Relaxed surfaces of GeO2 (P21/c)

Miller indices refer to the conventional cell with roughly a = 26.7 Å, b = 4.3 Å, c = 5.3 Å, beta = 100.0°. A slab's termination, or an adsorbate's site, needn't be the most stable one. Unless it was free, the lattice is the bulk crystal's, which may come from another functional.

A (201) slab (66 Ge and 132 O atoms), relaxed in r2SCAN:
198
Lattice="4.324 0 0 0 30.4347 0 0 0 27.3519" pbc="T T F"
O 1.499 27.547 6.826
O 0.619 22.085 6.888
O 0.92 24.774 6.931
O 0.616 11.171 7.043
O 1.515 16.634 6.963
O 1.188 19.329 7.013
O 1.538 30.379 6.961
O 1.547 2.824 7.069
O 0.965 13.876 7.085
O 1.54 5.678 7.164
O 1.146 8.413 7.167
Ge 1.924 26.048 7.681
Ge 1.975 15.15 7.845
Ge 0.175 20.601 7.769
Ge 0.139 9.687 7.932
Ge 0.097 23.496 7.92
Ge 2.112 28.924 7.871
Ge 2.084 1.351 7.97
Ge 2.021 18.049 7.988
Ge 2.106 4.219 8.092
Ge 1.975 7.127 8.139
Ge 0.131 12.594 8.057
O 3.236 27.467 8.447
O 3.23 21.998 8.522
O 3.119 24.785 8.49
O 3.145 13.849 8.644
O 3.231 16.53 8.593
O 3.325 19.316 8.571
O 3.192 30.317 8.647
O 3.3 8.364 8.734
O 3.224 11.053 8.67
O 3.18 2.718 8.777
O 3.171 5.572 8.877
O 1.139 26.073 9.337
O 0.957 28.844 9.317
O 0.949 1.264 9.412
O 0.993 20.607 9.414
O 1.145 23.383 9.436
O 0.944 4.123 9.515
O 1.15 15.143 9.487
O 0.987 17.919 9.511
O 0.981 9.677 9.567
O 1.155 12.453 9.583
O 0.978 6.993 9.669
Ge 2.195 21.916 10.011
Ge 4.269 27.382 9.951
Ge 4.266 16.447 10.081
Ge 4.309 30.248 10.133
Ge 4.318 2.667 10.244
Ge 2.195 10.973 10.158
Ge 4.303 5.522 10.327
Ge 4.292 19.329 10.343
Ge 2.17 24.796 10.266
Ge 2.174 13.86 10.413
Ge 4.299 8.391 10.503
O 3.175 23.338 10.848
O 3.323 28.783 10.803
O 3.286 17.873 10.923
O 3.311 26.101 10.918
O 3.421 1.202 10.996
O 3.18 12.406 10.995
O 3.156 20.643 10.994
O 3.43 4.059 11.12
O 3.307 15.178 11.067
O 3.382 6.93 11.181
O 3.164 9.71 11.154
O 0.99 27.382 11.595
O 1.23 30.171 11.59
O 1.26 2.595 11.67
O 0.971 16.467 11.741
O 1.168 21.928 11.668
O 1.006 24.709 11.734
O 1.241 5.464 11.775
O 1.172 11.007 11.814
O 1.135 19.248 11.809
O 1.005 13.786 11.879
O 1.155 8.331 11.952
Ge 0.008 23.236 12.322
Ge 2.156 28.69 12.253
Ge 2.163 1.139 12.43
Ge 2.132 17.77 12.393
Ge 2.147 4.004 12.53
Ge 0.008 12.306 12.462
Ge 2.127 6.867 12.629
Ge 0.005 26.135 12.586
Ge 0 15.208 12.726
Ge 2.143 20.672 12.655
Ge 2.138 9.746 12.804
O 3.137 30.104 13.101
O 3.144 19.195 13.235
O 3.323 24.656 13.162
O 3.158 27.438 13.229
O 3.047 2.539 13.287
O 3.323 13.735 13.306
O 3.313 21.987 13.294
O 3.036 5.408 13.396
O 3.312 11.066 13.447
O 3.152 16.526 13.368
O 3.064 8.267 13.475
O 0.902 1.072 13.877
O 1.15 28.708 13.904
O 0.874 3.932 13.955
O 0.99 23.248 13.984
O 1.161 26.039 14.046
O 0.885 6.8 14.065
O 0.996 12.336 14.123
O 1.151 17.787 14.058
O 0.982 20.579 14.117
O 1.161 15.117 14.19
O 0.975 9.67 14.251
Ge 4.3 30.028 14.548
Ge 2.162 24.566 14.626
Ge 4.289 2.472 14.723
Ge 4.305 19.101 14.696
Ge 4.308 5.335 14.821
Ge 2.167 13.639 14.766
Ge 0.001 8.201 14.922
Ge 2.17 27.468 14.889
Ge 2.17 16.538 15.03
Ge 4.294 22.004 14.959
Ge 4.318 11.084 15.099
O 3.317 1.008 15.4
O 3.297 20.526 15.543
O 3.167 25.988 15.473
O 3.334 28.767 15.538
O 3.403 3.875 15.577
O 3.168 15.065 15.617
O 3.133 23.307 15.611
O 3.422 6.744 15.682
O 3.33 17.845 15.684
O 3.392 9.603 15.762
O 3.152 12.392 15.757
O 1.22 2.409 16.171
O 1.268 5.281 16.232
O 1.002 30.063 16.198
O 1.145 24.595 16.285
O 1.259 8.137 16.356
O 1.149 13.673 16.434
O 0.994 19.131 16.358
O 1.124 21.901 16.429
O 1.018 27.368 16.357
O 1.161 10.991 16.549
O 1.013 16.436 16.504
Ge 2.137 0.948 16.849
Ge 0.012 25.914 16.939
Ge 2.141 3.817 17.025
Ge 2.13 20.445 17.009
Ge 2.156 6.672 17.108
Ge 0.008 14.978 17.086
Ge 2.147 9.526 17.219
Ge 0.033 28.801 17.193
Ge 0.033 17.858 17.341
Ge 2.104 23.327 17.271
Ge 2.107 12.392 17.401
O 3.14 2.346 17.683
O 3.106 5.217 17.837
O 3.149 21.855 17.841
O 3.317 27.32 17.769
O 3.143 30.097 17.785
O 3.111 8.075 17.939
O 3.307 16.391 17.916
O 3.155 19.167 17.938
O 3.312 24.631 17.865
O 3.119 10.93 18.035
O 3.301 13.701 18.014
O 1.009 3.768 18.474
O 1.138 0.975 18.618
O 1.018 6.621 18.575
O 1.03 9.457 18.705
O 0.983 25.925 18.708
O 1.062 28.721 18.681
O 1.068 17.776 18.83
O 1.163 20.458 18.781
O 1.069 23.244 18.759
O 1.074 12.307 18.905
O 0.957 14.989 18.862
Ge 4.137 2.212 19.213
Ge 4.268 5.12 19.259
Ge 2.293 27.179 19.295
Ge 4.246 7.988 19.382
Ge 2.259 16.278 19.432
Ge 4.182 21.724 19.364
Ge 2.301 30.087 19.42
Ge 4.274 10.85 19.481
Ge 4.137 24.624 19.507
Ge 2.337 19.173 19.583
Ge 4.086 13.726 19.671
O 3.308 0.926 20.185
O 3.702 3.661 20.187
O 3.709 6.515 20.283
O 3.35 20.445 20.339
O 3.127 25.898 20.267
O 2.778 28.603 20.308
O 3.7 9.395 20.391
O 3.082 15 20.421
O 3.677 23.14 20.389
O 3.661 12.226 20.526
O 2.781 17.689 20.464

A (101) slab (66 Ge and 132 O atoms), relaxed in r2SCAN:
198
Lattice="4.324 0 0 0 28.1449 0 0 0 30.5475" pbc="T T F"
O 1.321 23.163 7.043
O 0.774 26.008 7.332
O 0.683 0.635 7.904
O 0.849 13.314 7.856
O 3.189 20.553 7.862
Ge 0.363 24.43 7.985
O 1.355 16.141 8.103
Ge 2.217 21.993 8.05
O 0.669 3.449 8.459
O 0.985 18.748 8.518
O 3.443 23.185 8.647
Ge 0.118 27.22 8.596
O 3.308 10.689 8.662
Ge 4.276 12.136 8.848
Ge 1.818 14.591 8.806
O 3.344 25.714 8.933
O 0.689 6.231 8.969
Ge 0.132 1.867 9.132
O 0.969 21.511 9.238
O 1.195 8.881 9.313
Ge 1.881 17.419 9.335
Ge 4.204 19.913 9.307
O 3.035 13.308 9.458
O 3.358 0.318 9.574
O 1.125 24.164 9.604
Ge 0.112 4.667 9.69
O 3.081 15.848 9.717
O 1.188 11.633 10.041
O 1.275 26.906 10.001
O 3.364 3.076 10.136
Ge 0.31 7.544 10.125
Ge 2.302 10.033 10.099
O 3.164 18.567 10.106
Ge 4.323 22.755 10.341
O 1.009 14.299 10.402
Ge 2.292 25.381 10.414
O 1.271 1.55 10.54
O 3.244 21.245 10.523
O 3.381 5.864 10.657
O 0.868 17.044 10.82
O 3.322 8.655 10.899
Ge 2.236 0.022 11.037
O 1.278 4.347 11.079
Ge 2.141 12.879 11.129
O 0.885 19.706 11.094
Ge 4.143 15.524 11.178
O 3.22 23.96 11.177
O 3.23 11.363 11.325
O 3.224 26.617 11.467
Ge 2.225 2.809 11.581
O 1.266 7.161 11.634
O 1.152 22.446 11.711
O 1.269 9.824 11.893
Ge 4.234 18.336 11.854
O 3.23 14.102 11.972
Ge 2.086 20.858 11.958
O 1.217 25.106 12.024
O 3.124 1.245 12.1
Ge 2.258 5.61 12.084
O 3.203 16.795 12.223
O 0.986 12.578 12.501
O 0.987 27.85 12.46
O 3.116 4.036 12.658
Ge 2.222 8.438 12.661
Ge 0.065 10.974 12.743
O 3.076 19.492 12.719
O 0.896 15.261 12.807
Ge 2.18 23.71 12.813
Ge 0.058 26.289 12.893
O 0.96 2.503 12.981
O 3.16 6.881 13.134
O 3.141 22.138 13.07
O 1.061 17.99 13.314
Ge 0.054 0.953 13.515
O 0.979 5.321 13.505
O 3.384 9.613 13.52
Ge 4.275 13.85 13.584
O 1.098 20.629 13.617
O 3.358 24.9 13.647
Ge 2.056 16.44 13.658
O 3.322 12.277 13.857
O 3.397 27.543 13.943
Ge 0.075 3.76 14.044
O 1.062 8.125 14.114
O 0.998 23.364 14.199
O 1.039 10.769 14.405
O 3.097 15.059 14.423
Ge 2.071 19.243 14.394
Ge 4.281 21.816 14.496
O 1.054 26.035 14.518
O 3.494 2.193 14.574
Ge 0.09 6.572 14.553
O 3.075 17.701 14.72
O 1.312 0.647 14.935
O 1.137 13.512 14.979
O 3.507 5.009 15.104
Ge 0.073 9.374 15.18
O 3.249 20.426 15.24
Ge 2.18 11.958 15.266
O 1.087 16.181 15.307
Ge 0.018 24.649 15.281
O 1.345 3.453 15.444
Ge 2.235 27.233 15.367
O 3.474 7.815 15.612
O 3.299 23.095 15.568
O 0.913 18.906 15.827
Ge 2.252 1.89 15.995
O 1.332 6.27 15.974
O 3.216 10.572 16.03
Ge 2.119 14.791 16.052
O 0.935 21.548 16.124
O 3.201 25.838 16.142
Ge 4.233 17.364 16.153
O 3.16 13.243 16.348
O 3.224 0.337 16.434
Ge 2.237 4.703 16.504
O 1.235 9.064 16.605
O 1.16 24.33 16.69
O 1.196 11.707 16.901
O 3.26 15.978 16.931
Ge 4.218 20.167 16.89
O 3.141 3.141 17.042
Ge 2.216 7.51 17.032
Ge 2.113 22.758 16.963
O 1.222 26.994 17.028
O 3.222 18.617 17.233
O 0.998 1.582 17.414
O 0.979 14.469 17.477
O 3.122 5.959 17.567
Ge 2.22 10.318 17.654
Ge 0.018 12.897 17.735
O 3.058 21.346 17.74
O 0.914 17.115 17.828
Ge 2.227 25.633 17.804
Ge 0.06 0.024 17.887
O 0.954 4.426 17.889
O 3.148 24.029 18.046
O 3.149 8.757 18.088
O 1.041 19.812 18.324
O 0.962 7.217 18.447
Ge 0.096 2.853 18.464
O 3.379 11.501 18.524
Ge 4.248 15.749 18.59
O 1.068 22.505 18.576
Ge 2.072 18.271 18.693
O 3.431 26.784 18.654
O 3.314 14.161 18.837
O 3.428 1.301 18.914
Ge 0.063 5.654 18.966
O 1.062 9.991 19.08
O 1.068 25.244 19.222
O 1.058 12.647 19.37
Ge 1.981 21.083 19.369
Ge 4.303 23.728 19.418
O 3.44 4.115 19.469
Ge 0.074 8.44 19.511
O 3.047 16.901 19.453
O 1.16 27.952 19.649
O 3.03 19.563 19.728
O 1.219 2.598 19.89
O 3.433 6.912 20.008
O 1.082 15.362 20.024
Ge 0.13 11.227 20.133
O 3.171 22.308 20.146
Ge 2.161 13.852 20.207
Ge 2.472 0.918 20.422
O 1.202 5.386 20.411
O 1.002 18.04 20.441
Ge 0.14 26.574 20.449
O 3.437 9.701 20.546
O 3.35 24.974 20.506
O 0.919 20.759 20.83
Ge 2.274 3.795 20.857
O 3.287 12.443 20.944
O 1.196 8.144 20.973
O 0.873 23.299 21.089
Ge 2.042 16.695 21.241
Ge 4.043 19.189 21.212
O 3.357 27.727 21.235
O 3.131 15.096 21.309
Ge 2.294 6.595 21.416
O 2.851 2.231 21.579
O 1.182 10.893 21.615
Ge 3.98 22.017 21.741
Ge 2.114 24.471 21.7
O 1.281 13.422 21.901
O 1.146 25.918 21.885
Ge 2.28 9.387 21.951
O 3.147 17.859 22.03
O 2.831 5.013 22.089
O 3.517 20.466 22.445
Ge 0.055 14.614 22.497
O 2.845 7.827 22.643
Ge 2.525 12.177 22.563
O 1.027 16.054 22.686
O 3.011 23.293 22.692
O 2.936 10.599 23.215
O 3.483 13.444 23.504

A (100) slab (22 Ge and 44 O atoms), relaxed in r2SCAN with the first 42 atoms held:
66
Lattice="4.324 0 0 0 5.3182 0 0 0 39.4691" pbc="T T F"
O 3.164 0.944 11.718
O 3.322 3.603 11.718
Ge 0 2.16 12.531
Ge 2.162 4.819 12.531
O 1.16 0.944 13.345
O 1.002 3.603 13.345
O 3.322 2.399 14.102
O 3.164 5.058 14.102
Ge 2.161 1.184 14.915
Ge 0.001 3.843 14.915
O 1.001 2.399 15.729
O 1.161 5.058 15.729
O 3.164 0.945 16.486
O 3.322 3.604 16.486
Ge 4.321 2.161 17.3
Ge 2.165 4.82 17.3
O 1.159 0.944 18.108
O 1.003 3.603 18.108
O 3.316 2.404 18.874
O 3.17 5.063 18.874
Ge 2.152 1.184 19.68
Ge 0.01 3.844 19.68
O 0.986 2.39 20.481
O 1.176 5.049 20.481
O 3.08 1.01 21.3
O 3.406 3.67 21.3
Ge 0.011 2.231 22.083
Ge 2.151 4.89 22.083
O 0.901 0.778 22.863
O 1.261 3.437 22.863
O 3.433 2.148 23.729
O 3.053 4.807 23.729
Ge 0 0.684 24.503
Ge 2.162 3.343 24.503
O 1.271 1.88 25.276
O 0.891 4.539 25.276
O 3.423 0.59 26.142
O 3.063 3.249 26.142
Ge 2.173 1.797 26.922
Ge 4.313 4.456 26.922
O 1.244 0.358 27.705
O 0.918 3.017 27.705
O 3.581 1.195 6.779
O 2.905 3.854 6.779
Ge 3.834 2.642 7.702
Ge 2.652 5.301 7.702
O 1.365 0.937 8.443
O 0.797 3.596 8.443
O 3.156 2.507 9.381
O 3.33 5.166 9.381
Ge 2.129 1.16 10.136
Ge 0.033 3.819 10.136
O 0.958 2.356 10.931
O 1.204 5.015 10.931
O 3.09 1.691 28.554
O 3.396 4.35 28.554
Ge 2.205 0.202 29.332
Ge 4.281 2.861 29.332
O 0.97 1.49 30.076
O 1.192 4.15 30.076
O 2.952 0.429 31.027
O 3.534 3.088 31.027
Ge 1.655 1.366 31.759
Ge 0.507 4.025 31.759
O 0.738 0.152 32.686
O 1.424 2.811 32.686

A (30-1) slab (66 Ge and 132 O atoms), relaxed in r2SCAN with the first 103 atoms held:
198
Lattice="4.324 0 0 0 28.6574 0 0 0 30.0036" pbc="T T F"
O 1.154 21.015 11.209
Ge 2.162 11.465 11.326
Ge 0 14.041 11.371
O 3.316 4.491 11.487
O 1.002 18.244 11.606
O 3.406 1.763 11.692
O 1.002 15.578 11.771
O 3.423 25.088 11.836
O 3.053 27.739 11.777
Ge 4.321 6.034 11.886
Ge 2.161 8.61 11.93
O 3.148 22.485 11.857
O 1.16 12.813 12.166
O 3.321 19.734 12.248
O 1.16 10.148 12.331
O 3.323 17.073 12.414
Ge 2.151 0.561 12.503
Ge 0.01 3.182 12.491
Ge 4.314 21.274 12.648
Ge 2.173 23.894 12.636
Ge 0 26.557 12.57
O 1.001 7.383 12.725
O 3.164 14.308 12.809
O 1.003 4.722 12.891
O 3.164 11.642 12.973
Ge 2.163 15.845 13.209
O 1.176 1.97 13.282
Ge 0.003 18.422 13.254
O 0.901 28.025 13.304
O 3.322 8.877 13.368
O 0.918 22.693 13.448
O 1.271 25.374 13.362
O 3.322 6.211 13.533
O 1.008 19.964 13.652
Ge 0 10.415 13.768
Ge 2.162 12.99 13.814
O 3.17 3.441 13.93
O 1.16 17.194 14.049
O 3.08 0.712 14.134
O 1.16 14.528 14.214
O 3.433 26.689 14.22
Ge 2.165 4.983 14.328
O 3.338 21.435 14.3
O 3.063 24.038 14.278
Ge 0.001 7.56 14.373
O 1.002 11.763 14.609
O 3.165 18.684 14.691
O 1.002 9.097 14.773
Ge 2.152 2.132 14.934
O 3.163 16.022 14.857
Ge 0.011 28.168 14.946
Ge 2.162 25.506 15.012
Ge 2.172 20.223 15.091
Ge 4.313 22.844 15.079
O 1.161 6.333 15.168
O 1.159 3.671 15.334
O 3.322 13.257 15.252
O 3.322 10.592 15.416
O 0.986 0.92 15.725
Ge 4.323 14.795 15.652
Ge 2.159 17.372 15.696
O 1.261 26.975 15.746
O 3.164 7.827 15.811
O 0.891 24.323 15.805
O 1.244 21.643 15.89
O 3.164 5.161 15.976
O 1.154 18.914 16.095
Ge 2.162 9.364 16.211
Ge 0 11.94 16.256
O 3.316 2.391 16.373
O 1.002 16.144 16.492
O 3.406 28.319 16.577
O 1.002 13.477 16.657
O 3.148 20.385 16.743
O 3.423 22.987 16.721
O 3.053 25.638 16.663
Ge 4.321 3.933 16.771
Ge 2.161 6.51 16.816
O 1.16 10.712 17.051
O 3.321 17.633 17.133
O 1.16 8.047 17.216
O 3.323 14.972 17.3
Ge 0.01 1.081 17.377
Ge 2.151 27.118 17.389
Ge 4.314 19.173 17.534
Ge 2.173 21.794 17.522
Ge 0 24.456 17.455
O 1.001 5.282 17.611
O 3.164 12.207 17.694
O 1.003 2.621 17.777
O 3.164 9.542 17.859
Ge 2.163 13.744 18.095
Ge 0.003 16.321 18.139
O 1.271 23.273 18.248
O 0.901 25.924 18.189
O 1.176 28.527 18.168
O 3.322 6.777 18.254
O 0.918 20.592 18.333
O 3.322 4.11 18.419
O 1.008 17.864 18.538
Ge 0 8.314 18.654
Ge 2.162 10.89 18.699
O 3.17 1.34 18.816
O 3.412 27.121 6.935
O 3.173 24.338 6.985
O 3.753 21.604 7.178
O 3.177 18.868 7.463
O 2.706 16.162 7.732
Ge 2.485 25.757 7.84
Ge 4.276 23.183 7.91
O 3.3 13.448 8.014
Ge 4.283 28.27 7.954
O 0.682 1.2 8.156
O 3.785 10.765 8.271
Ge 4.019 20.219 8.266
Ge 2.168 17.741 8.452
O 0.973 24.752 8.478
O 1.33 27.246 8.491
O 3.219 8.094 8.572
O 1.237 22.126 8.698
O 2.714 5.415 8.815
Ge 2.457 14.789 8.82
Ge 4.32 12.329 8.992
O 1.089 19.303 9.002
O 3.136 2.805 9.161
O 0.915 16.686 9.261
O 3.332 0.019 9.407
Ge 4.069 9.416 9.39
Ge 2.203 6.958 9.53
O 3.433 23.47 9.506
O 3.154 26.065 9.478
O 1.064 13.865 9.553
O 1.219 11.243 9.833
O 3.15 20.719 9.802
Ge 4.299 1.658 9.882
Ge 2.316 4.111 9.991
O 3.071 18.08 10.03
O 1.114 8.44 10.124
Ge 2.168 22.307 10.2
Ge 0.07 24.908 10.222
Ge 2.117 27.579 10.183
O 1.001 5.808 10.415
O 3.325 15.298 10.359
O 3.399 12.654 10.574
O 0.997 3.045 10.713
O 1.214 0.408 10.838
Ge 0.002 16.89 10.766
Ge 2.121 19.481 10.817
O 3.167 9.89 10.922
O 1.273 23.742 11.014
O 0.93 26.386 10.952
O 3.114 7.249 11.126
O 1.222 15.116 18.895
O 3.079 27.294 18.988
O 1.16 12.474 19.104
O 3.359 24.587 19.113
Ge 2.199 2.882 19.206
Ge 4.315 5.468 19.261
O 3.307 19.332 19.301
O 3.026 21.9 19.264
O 0.921 9.705 19.447
O 3.347 16.545 19.617
O 0.996 7.056 19.666
Ge 4.239 26.077 19.748
Ge 2.19 0.065 19.814
O 3.217 13.918 19.905
O 1.243 4.277 19.992
Ge 1.978 18.299 20.044
Ge 0.148 20.823 19.964
Ge 2.053 23.331 20.073
O 1.182 1.633 20.22
O 3.096 11.107 20.196
O 3.259 8.488 20.471
Ge 2.139 15.424 20.485
O 1.106 24.97 20.546
O 0.972 27.54 20.508
Ge 0.273 12.964 20.639
O 3.391 5.671 20.763
O 0.79 22.243 20.766
O 1.086 19.587 20.871
O 3.227 3.06 21.013
Ge 0.003 10.033 21.028
Ge 1.867 7.563 21.204
O 1.625 16.979 21.204
O 3.18 0.288 21.301
O 1.119 14.296 21.451
O 3.407 26.374 21.457
Ge 2.137 4.608 21.574
Ge 0.281 2.107 21.741
O 0.541 11.606 21.746
O 2.736 23.777 21.818
O 1.024 8.912 22.006
Ge 2.021 25.377 22.011
Ge 0.137 27.847 22.078
O 1.603 6.189 22.294
O 1.126 3.465 22.548
O 0.652 0.73 22.852
O 1.164 26.559 23.017
